Relaxed structures from a DFT study of PF adsorbed on Al/Ir-terminated IrAl(110)

They can include metastable forms and reference structures, such as a clean host or a free molecule. Learned potentials proposed many of the starting structures, and made any amorphous part.

A slab (Al32FIr32P), relaxed in rev-vdW-DF2 with the first 32 atoms held:
66
Lattice="10.4141 0 0 -3.4714 9.8185 0 0 0 22.5" pbc="T T F"
Ir 0.868 1.227 6
Al 3.471 1.227 6
Ir 6.075 1.227 6
Al 8.678 1.227 6
Al 0 3.682 6
Ir 2.603 3.682 6
Al 5.207 3.682 6
Ir 7.81 3.682 6
Ir -0.868 6.136 6
Al 1.736 6.136 6
Ir 4.339 6.136 6
Al 6.943 6.136 6
Al -1.736 8.591 6
Ir 0.868 8.591 6
Al 3.471 8.591 6
Ir 6.075 8.591 6
Al 0 0 8.126
Ir 2.603 0 8.126
Al 5.207 0 8.126
Ir 7.81 0 8.126
Ir -0.868 2.455 8.126
Al 1.736 2.455 8.126
Ir 4.339 2.455 8.126
Al 6.943 2.455 8.126
Al -1.736 4.909 8.126
Ir 0.868 4.909 8.126
Al 3.471 4.909 8.126
Ir 6.075 4.909 8.126
Ir -2.603 7.364 8.126
Al 0 7.364 8.126
Ir 2.603 7.364 8.126
Al 5.207 7.364 8.126
Ir 0.847 1.243 10.222
Al 3.47 1.232 10.243
Ir 6.092 1.206 10.209
Ir 2.598 3.688 10.199
Ir 7.836 3.673 10.209
Ir -0.861 6.133 10.193
Ir 4.331 6.14 10.199
Al 6.937 6.136 10.243
Ir 0.874 8.586 10.193
Ir 6.053 8.606 10.222
Al 8.688 1.22 10.316
Al 0.009 3.69 10.261
Al 5.201 3.686 10.273
Al 1.735 6.137 10.276
Al -1.745 8.597 10.282
Al 3.467 8.579 10.261
Ir 2.647 0.027 12.252
Ir 4.299 2.44 12.266
Ir 0.851 4.893 12.279
Ir 6.075 4.952 12.266
Ir 7.799 7.313 12.252
Ir 2.613 7.385 12.279
Ir 7.823 0.05 12.413
Ir 9.503 2.426 12.413
Al 6.833 2.532 12.416
Al 5.22 0.011 12.547
Al 1.709 2.443 12.531
Al 3.476 4.906 12.5
Al 8.672 4.893 12.547
Al -0.011 7.372 12.481
Al 5.209 7.393 12.531
Al -3.297 9.695 12.824
P 8.671 1.233 14.189
F 10.375 0.028 14.595

A slab (Al32FIr32P), relaxed in rev-vdW-DF2 with the first 32 atoms held:
66
Lattice="10.4141 0 0 -3.4714 9.8185 0 0 0 22.5" pbc="T T F"
Ir 0.868 1.227 6
Al 3.471 1.227 6
Ir 6.075 1.227 6
Al 8.678 1.227 6
Al 0 3.682 6
Ir 2.603 3.682 6
Al 5.207 3.682 6
Ir 7.81 3.682 6
Ir -0.868 6.136 6
Al 1.736 6.136 6
Ir 4.339 6.136 6
Al 6.943 6.136 6
Al -1.736 8.591 6
Ir 0.868 8.591 6
Al 3.471 8.591 6
Ir 6.075 8.591 6
Al 0 0 8.126
Ir 2.603 0 8.126
Al 5.207 0 8.126
Ir 7.81 0 8.126
Ir -0.868 2.455 8.126
Al 1.736 2.455 8.126
Ir 4.339 2.455 8.126
Al 6.943 2.455 8.126
Al -1.736 4.909 8.126
Ir 0.868 4.909 8.126
Al 3.471 4.909 8.126
Ir 6.075 4.909 8.126
Ir -2.603 7.364 8.126
Al 0 7.364 8.126
Ir 2.603 7.364 8.126
Al 5.207 7.364 8.126
Ir 0.875 1.223 10.193
Ir 6.067 1.231 10.199
Al 8.674 1.227 10.243
Ir 2.61 3.676 10.193
Ir 7.789 3.696 10.223
Al 1.735 6.141 10.243
Ir 4.356 6.116 10.209
Ir -0.889 6.152 10.223
Ir 0.862 8.597 10.199
Ir 6.1 8.582 10.209
Al 3.471 1.228 10.276
Al -0.009 3.688 10.282
Al 5.203 3.67 10.261
Al 6.952 6.13 10.315
Al -1.726 8.599 10.261
Al 3.466 8.595 10.274
Ir 7.811 0.042 12.266
Ir 9.537 2.403 12.252
Ir 4.349 2.476 12.279
Ir 0.914 4.936 12.252
Ir 2.564 7.349 12.266
Ir -0.884 9.802 12.279
Ir 6.087 4.96 12.413
Ir 7.767 7.335 12.413
Al 5.098 7.441 12.417
Al 1.725 2.462 12.482
Al 6.944 2.483 12.53
Al 3.486 4.92 12.548
Al -0.026 7.354 12.53
Al 1.74 9.815 12.501
Al 6.937 9.801 12.548
Al -1.564 4.788 12.807
P 6.944 6.136 14.19
F 8.639 4.937 14.582

A slab (Al32FIr32P), relaxed in rev-vdW-DF2 with the first 32 atoms held:
66
Lattice="10.4141 0 0 -3.4714 9.8185 0 0 0 22.5" pbc="T T F"
Ir 0.868 1.227 6
Al 3.471 1.227 6
Ir 6.075 1.227 6
Al 8.678 1.227 6
Al 0 3.682 6
Ir 2.603 3.682 6
Al 5.207 3.682 6
Ir 7.81 3.682 6
Ir -0.868 6.136 6
Al 1.736 6.136 6
Ir 4.339 6.136 6
Al 6.943 6.136 6
Al -1.736 8.591 6
Ir 0.868 8.591 6
Al 3.471 8.591 6
Ir 6.075 8.591 6
Al 0 0 8.126
Ir 2.603 0 8.126
Al 5.207 0 8.126
Ir 7.81 0 8.126
Ir -0.868 2.455 8.126
Al 1.736 2.455 8.126
Ir 4.339 2.455 8.126
Al 6.943 2.455 8.126
Al -1.736 4.909 8.126
Ir 0.868 4.909 8.126
Al 3.471 4.909 8.126
Ir 6.075 4.909 8.126
Ir -2.603 7.364 8.126
Al 0 7.364 8.126
Ir 2.603 7.364 8.126
Al 5.207 7.364 8.126
Ir 0.874 1.222 10.193
Ir 6.053 1.242 10.222
Al -0.001 3.687 10.243
Ir 2.621 3.661 10.209
Ir 7.79 3.698 10.222
Ir -0.874 6.143 10.199
Ir 4.365 6.127 10.209
Ir 0.86 8.594 10.199
Al 3.466 8.59 10.243
Ir 6.082 8.587 10.193
Al 3.467 1.215 10.26
Al 8.669 1.234 10.283
Al 5.217 3.675 10.316
Al 1.73 6.141 10.273
Al 6.953 6.144 10.26
Al -1.736 8.591 10.276
Ir 2.614 0.021 12.279
Ir -0.824 2.481 12.252
Ir 0.829 4.895 12.266
Ir 7.794 7.347 12.279
Ir 2.604 7.406 12.266
Ir 4.329 9.768 12.252
Ir 4.352 2.504 12.413
Ir 6.033 4.881 12.413
Al 3.362 4.986 12.417
Al 5.21 0.029 12.531
Al 10.403 0.007 12.481
Al 1.749 2.466 12.547
Al 8.652 4.897 12.531
Al 5.201 7.348 12.547
Al 0.004 7.361 12.5
Al 7.117 2.331 12.827
P 5.198 3.688 14.188
F 6.904 2.482 14.597
